Relaxed structures: amorphous B46N46H8 at 2.975 g/cm³

A learned potential made each cell by melting and quenching, and DFT then relaxed it at 0 K.

A cell of the glass, at a fixed density (B48H8N48), relaxed in r2SCAN+rVV10:
104
Lattice="8.7477 0 0 0 8.7477 0 0 0 8.7477" pbc="T T T"
N 4.697 1.326 0.024
N 5.212 3.902 0.147
B 3.891 4.645 0.242
B 6.611 4.585 0.535
N 6.48 6.099 0.461
B 3.016 6.762 0.507
H 6.441 8.413 0.518
B 3.87 0.308 0.585
N 1.735 6.318 0.616
N 0.857 0.714 0.674
N 6.862 2.108 0.719
B 5.301 2.483 0.725
N 0.894 4.108 0.816
B 2.083 3.145 0.9
N 4.055 5.889 0.938
B 7.769 6.983 0.873
H 3.078 3.967 1.053
H 0.222 3.577 1.338
B 5.308 6.372 1.315
N 7.141 8.32 1.282
B 1.204 5.382 1.625
B 7.139 1.002 1.768
B 7.538 2.852 1.786
N 7.151 4.169 1.902
N 3.618 0.324 1.978
B 0.944 1.183 2.045
N 4.705 2.608 2.113
H 3.767 3.006 2.084
N 8.56 6.271 2.062
N 1.875 2.413 2.206
N 8.266 1.774 2.541
N 5.545 7.031 2.509
B 6.542 8.089 2.639
B 4.566 1.204 2.733
H 5.279 3.258 2.654
B 7.607 5.287 2.681
B 2.764 8.203 2.725
N 6.035 0.789 2.842
N 1.904 4.847 2.861
N 1.289 8.595 2.929
B 1.557 3.436 3.132
B 0.243 7.306 3.18
N 3.389 7.22 3.632
B 4.784 7.022 3.664
N 7.631 7.826 3.662
N 7.13 5.364 3.985
B 8.384 2.148 4.058
B 1.811 5.528 4.072
B 5.981 1.422 4.212
H 4.22 2.578 4.163
N 0.646 3.215 4.236
B 1.367 0.349 4.33
N 4.44 1.6 4.258
N 0.992 6.639 4.332
N 6.975 2.681 4.575
B 7.082 6.725 4.612
H 5.254 4.021 4.742
B 7.34 4.165 4.72
N 4.42 4.585 4.817
N 0.157 0.926 4.924
N 5.589 7.029 4.948
B 7.783 8.628 4.943
B 2.99 7.553 4.964
N 2.518 0.164 5.08
B 3.268 3.859 5.267
N 2.108 4.752 5.335
N 6.514 0.593 5.358
B 0.682 4.095 5.388
B 3.511 1.189 5.483
B 4.862 5.86 5.662
B 0.599 6.765 5.715
N 8.007 7.335 5.799
N 8.152 4.511 5.853
B 6.806 2.021 5.993
N 3.028 2.576 5.954
B 5.661 8.306 6.046
N 3.581 6.728 6.148
B 0.251 1.179 6.432
N 4.383 0.36 6.503
B 2.557 5.626 6.56
N 5.708 5.208 6.789
N 1.347 6.398 6.829
N 7.946 1.929 6.924
N 5.722 2.561 6.955
B 7.315 5.05 6.961
N 1.138 0.435 7.236
B 7.539 7.165 7.177
B 3.74 7.912 7.151
B 2.773 3.111 7.275
N 6.167 7.749 7.338
B 4.942 1.389 7.423
H 0.894 3.924 7.393
B 5.098 3.969 7.379
N 3.353 4.481 7.526
B 6.212 6.323 7.713
B 7.244 2.621 7.991
N 7.532 4.117 8.157
B 0.769 6.202 8.165
B 1.559 1.281 8.33
B 0.292 4.539 8.266
N 2.334 2.413 8.407
N 8.481 7.326 8.352
B 0.479 8.559 8.398
N 3.432 7.957 8.501

A cell of the glass, at a fixed density (B48H9N49), relaxed in r2SCAN+rVV10:
106
Lattice="8.7841 0 0 0 8.7841 0 0 0 8.7841" pbc="T T T"
N 6.908 2.369 0.067
B 5.23 8.354 0.054
N 1.169 4.708 0.22
N 8.71 0.327 0.302
B 7.291 4.029 0.343
N 2.649 7.005 0.317
B 8.014 7.731 0.369
N 4.402 2.425 0.545
B 0.164 3.482 0.468
B 4.59 4.006 0.744
H 0.813 0.229 0.811
N 0.236 6.667 0.846
N 2.753 0.567 0.882
N 5.737 0.35 1.05
B 8.057 1.43 1.04
B 5.773 1.852 0.994
B 1.639 6.059 0.993
N 6.074 4.601 1.245
H 2.207 2.575 1.401
B 5.817 6.242 1.36
B 2.856 8.081 1.402
B 3.321 1.772 1.454
N 0.013 2.571 1.664
N 7.042 7.205 1.678
N 4.635 6.48 2.238
B 8.359 6.551 2.231
B 6.486 8.556 2.187
B 1.268 2.363 2.324
N 7.685 0.735 2.353
N 6.052 2.41 2.428
N 4.098 4.11 2.36
B 3.654 5.483 2.397
N 2.12 5.743 2.439
B 5.722 3.908 2.59
B 7.528 2.149 2.831
N 3.638 1.736 2.934
N 8.538 5.2 2.944
N 2.906 8.041 2.938
B 1.1 4.768 2.989
B 0.004 0.215 3.234
N 0.353 7.516 3.245
N 1.22 1.179 3.292
B 5.13 1.499 3.328
B 4.418 7.5 3.311
B 3.299 3.211 3.362
N 1.656 3.447 3.387
N 5.503 8.732 3.395
B 1.82 6.987 3.458
B 2.674 0.67 3.578
N 6.324 4.266 4.035
B 7.568 5.262 4.121
B 0.844 2.414 4.242
N 8.033 2.476 4.259
N 7.021 6.628 4.337
H 5.525 4.726 4.472
B 8.139 7.489 4.471
N 7.868 0.159 4.614
N 4.446 6.757 4.644
B 6.172 0.322 4.72
N 3.756 3.451 4.723
N 5.604 1.829 4.807
B 6.736 3.026 4.931
N 1.965 6.447 4.891
N 2.963 0.526 5.064
H 3.507 8.461 5.122
H 3.071 3.999 5.226
B 5.858 6.762 5.253
B 8.311 1.297 5.429
H 0.186 4.218 5.444
B 3.285 6.594 5.434
B 4.431 2.5 5.501
N 8.44 5.078 5.525
H 0.046 7.298 5.64
N 1.044 1.911 5.658
B 0.736 6.245 5.764
N 5.861 8.218 5.94
B 1.931 0.722 5.995
N 6.923 3.333 6.41
N 6.046 5.764 6.42
B 7.287 4.764 6.581
H 5.235 5.174 6.594
B 4.565 8.216 6.732
N 7.754 1.041 6.84
N 2.142 3.996 6.771
N 4.182 2.646 6.916
B 1.266 2.821 6.855
N 3.517 7.074 6.883
B 7.012 8.536 6.902
N 1.523 0.066 7.182
N 1.106 6.274 7.261
B 7.129 2.311 7.383
B 3.453 3.829 7.359
B 2.092 7.459 7.596
B 1.615 4.95 7.667
N 4.6 0.371 7.786
B 0.336 0.924 7.782
B 6.484 6.346 7.783
N 7.354 7.557 7.801
B 4.432 1.779 7.957
N 0.656 2.44 8.035
N 7.502 5.167 8.067
B 3.919 6.28 8.332
N 3.947 4.751 8.365
B 0.063 5.733 8.482
H 2.579 0.612 8.667
N 5.291 6.809 8.725

A cell of the glass, at a fixed density (B50H9N49), relaxed in r2SCAN+rVV10:
108
Lattice="8.8359 0 0 0 8.8359 0 0 0 8.8359" pbc="T T T"
N 1.834 3.574 0.275
B 0.309 3.777 0.319
N 3.118 8.621 0.251
N 4.028 4.581 0.365
H 7.474 7.067 0.486
B 4.279 0.754 0.608
N 0.063 5.296 0.683
B 5.284 5.433 0.711
B 8.601 1.419 0.922
N 1.292 1.261 1.048
B 1.38 6.215 0.984
N 4.684 6.708 1.011
B 1.778 8.79 0.955
N 3.812 2.182 1.057
H 3.45 4.713 1.186
N 0.911 7.69 1.167
B 2.189 2.461 1.258
N 8.326 2.954 1.303
B 6.753 3.312 1.32
N 6.502 4.817 1.698
N 7.754 0.467 1.831
B 8.475 8.002 1.777
N 5.109 0.097 1.91
B 7.975 5.498 1.94
B 5.23 7.456 2.037
B 6.388 0.872 2.071
N 2.098 5.61 2.192
N 6.061 2.35 2.342
H 4.469 4.639 2.251
N 7.791 6.909 2.306
B 4.489 2.528 2.416
H 3.047 7.197 2.564
N 1.796 3.008 2.691
B 0.177 3.249 2.725
H 6.222 4.944 2.666
B 3.962 0.272 2.815
N 4.133 3.953 2.912
B 2.583 4.319 2.947
H 8.15 1.478 3.009
N 2.995 8.146 2.967
N 8.718 4.775 3.142
N 3.839 1.578 3.433
B 1.21 5.619 3.361
N 5.665 7.059 3.359
B 7.095 7.225 3.531
N 8.213 2.297 3.679
B 1.78 8.332 3.728
B 2.271 1.971 3.752
B 6.611 2.435 3.834
N 1.284 0.768 3.936
B 4.879 4.55 4.043
N 2.238 4.867 4.337
N 1.347 6.998 4.273
B 4.981 6.241 4.4
N 6.102 1.194 4.51
B 4.685 1.074 4.629
B 8.278 4.753 4.577
B 0.174 1.439 4.666
N 5.947 3.759 4.655
N 7.819 7.499 4.728
B 2.528 6.208 4.762
N 2.294 2.539 5.102
B 0.245 7.128 5.258
B 6.867 5.039 5.425
N 3.702 6.688 5.354
B 1.837 3.898 5.466
N 0.337 4.176 5.51
N 5.947 6.233 5.547
N 3.83 0.536 5.64
B 6.817 1.132 5.847
N 8.413 1.277 5.911
B 6.948 7.316 5.927
B 2.762 1.539 5.99
B 5.454 3.338 6.024
H 4.214 2.788 6.092
B 3.546 7.997 6.185
B 4.792 6.073 6.47
N 6.287 2.313 6.625
N 0.408 6.65 6.628
N 6.574 8.642 6.606
B 8.503 4.045 6.723
N 2.227 8.099 6.833
N 4.974 4.578 6.919
N 2.527 4.06 6.965
N 7.35 4.885 6.975
B 7.804 6.477 7.117
B 3.933 3.522 7.155
N 2.278 1.6 7.35
B 8.582 1.738 7.255
B 1.596 6.922 7.337
N 4.537 7.305 7.44
B 5.418 8.489 7.491
B 1.762 2.944 7.716
N 0.186 3.138 7.681
B 2.446 0.29 7.81
B 6.169 4.489 7.849
B 7.47 8.599 7.881
B 5.965 2.001 7.958
N 5.255 0.785 8.345
N 8.103 0.978 8.342
N 7.395 7.265 8.342
B 2.639 4.772 8.381
H 6.069 5.591 8.54
N 2.303 6.247 8.522
H 8.447 5.766 8.743
B 4.379 3.157 8.82
N 6.029 3.221 8.795
B 3.688 7.187 8.764
